Relaxed surfaces of Rh3PtGe4 (Pm)

Miller indices refer to the conventional cell with roughly a = 5.6 Å, b = 3.4 Å, c = 6.3 Å, beta = 90.1°. A slab's termination, or an adsorbate's site, needn't be the most stable one. Unless it was free, the lattice is the bulk crystal's, which may come from another functional.

A (011) slab (16 Ge, 4 Pt and 12 Rh atoms), relaxed in r2SCAN with the first 12 atoms held:
32
Lattice="5.5981 0 0 0.0228 7.2382 0 0 0 25.4735" pbc="T T F"
Rh 0.021 0.295 11.065
Pt 2.809 3.914 11.065
Rh 2.818 0.817 11.35
Rh 0.021 4.45 11.358
Ge 1.035 2.336 12.18
Ge 1.736 6.015 12.213
Ge 4.559 0.695 13.261
Ge 3.91 4.364 13.288
Pt 2.809 2.25 14.11
Rh 0.044 5.87 14.111
Rh 0.021 2.786 14.403
Rh 2.841 6.392 14.396
Ge 4.571 4.147 7.443
Ge 3.819 0.565 7.463
Rh 0.022 2.052 8.076
Pt 2.734 5.672 8.113
Rh 2.862 2.613 8.318
Rh 5.511 6.229 8.325
Ge 1.654 0.554 9.123
Ge 1.064 4.107 9.09
Ge 4.553 2.367 10.227
Ge 3.918 6.043 10.285
Ge 1.043 0.664 15.189
Ge 1.732 4.337 15.235
Ge 3.964 2.579 16.386
Ge 4.57 6.166 16.354
Pt 2.816 0.47 17.195
Rh 0.109 4.094 17.153
Rh 2.872 4.657 17.344
Rh 0.047 1.036 17.366
Ge 1.806 2.582 18.004
Ge 1.059 6.15 18.011

A (001) slab (8 Ge, 2 Pt and 6 Rh atoms), relaxed in r2SCAN with the first 6 atoms held:
16
Lattice="3.4703 0 0 0 5.5981 0 0 0 26.1226" pbc="T T F"
Rh 1.735 0.021 11.197
Rh 1.735 2.818 11.792
Ge 0 4.559 12.601
Ge 1.735 1.035 13.522
Pt 0 2.809 14.372
Rh 0 0.021 14.984
Ge 1.735 1.085 7.351
Pt 0 2.77 8.133
Rh 0 5.59 8.623
Ge 1.735 3.926 9.468
Ge 0 1.68 10.448
Ge 1.735 3.953 15.809
Ge 0 1.715 16.753
Rh 1.735 0.075 17.564
Rh 1.735 2.877 18.037
Ge 0 4.46 18.714

A (101) slab (12 Ge, 3 Pt and 9 Rh atoms), relaxed in r2SCAN with the first 10 atoms held:
24
Lattice="3.4703 0 0 0 8.4518 0 0 0 25.943" pbc="T T F"
Ge 0 0.753 10.358
Ge 1.735 2.888 11.377
Ge 1.735 6.421 11.899
Rh 1.735 0.447 12.098
Rh 0 4.654 12.101
Rh 1.735 2.741 13.811
Pt 0 6.953 13.794
Ge 0 0.987 13.94
Ge 0 4.446 14.566
Ge 1.735 6.581 15.585
Ge 1.735 7.45 7.232
Ge 1.735 2.661 7.719
Rh 0 0.82 7.898
Rh 1.735 5.117 8.066
Pt 0 3.212 9.574
Rh 1.735 7.519 9.631
Ge 0 5.715 9.679
Ge 1.735 1.678 16.142
Rh 1.735 4.18 16.322
Rh 0 8.32 16.271
Pt 0 2.301 17.829
Rh 1.735 6.594 18.021
Ge 0 4.773 18.092
Ge 0 8.401 18.688

A (10-1) slab (12 Ge, 3 Pt and 9 Rh atoms), relaxed in r2SCAN with the first 10 atoms held:
24
Lattice="3.4703 0 0 0 8.482 0 0 0 25.9748" pbc="T T F"
Ge 0 3.448 10.42
Ge 1.735 1.383 11.362
Ge 1.735 6.229 11.984
Rh 1.735 3.796 12.144
Pt 0 8.052 12.128
Rh 1.735 1.498 13.845
Rh 0 5.733 13.827
Ge 0 3.261 13.93
Ge 0 8.22 14.612
Ge 1.735 6.156 15.555
Ge 1.735 5.23 7.224
Ge 1.735 1.554 7.812
Pt 0 3.415 7.954
Rh 1.735 7.587 8.061
Rh 0 0.996 9.618
Rh 1.735 5.204 9.683
Ge 0 7.009 9.65
Ge 1.735 2.49 16.219
Pt 0 4.36 16.281
Rh 1.735 0.048 16.369
Rh 0 1.948 17.832
Rh 1.735 6.103 18.014
Ge 0 7.936 18.081
Ge 0 4.277 18.732
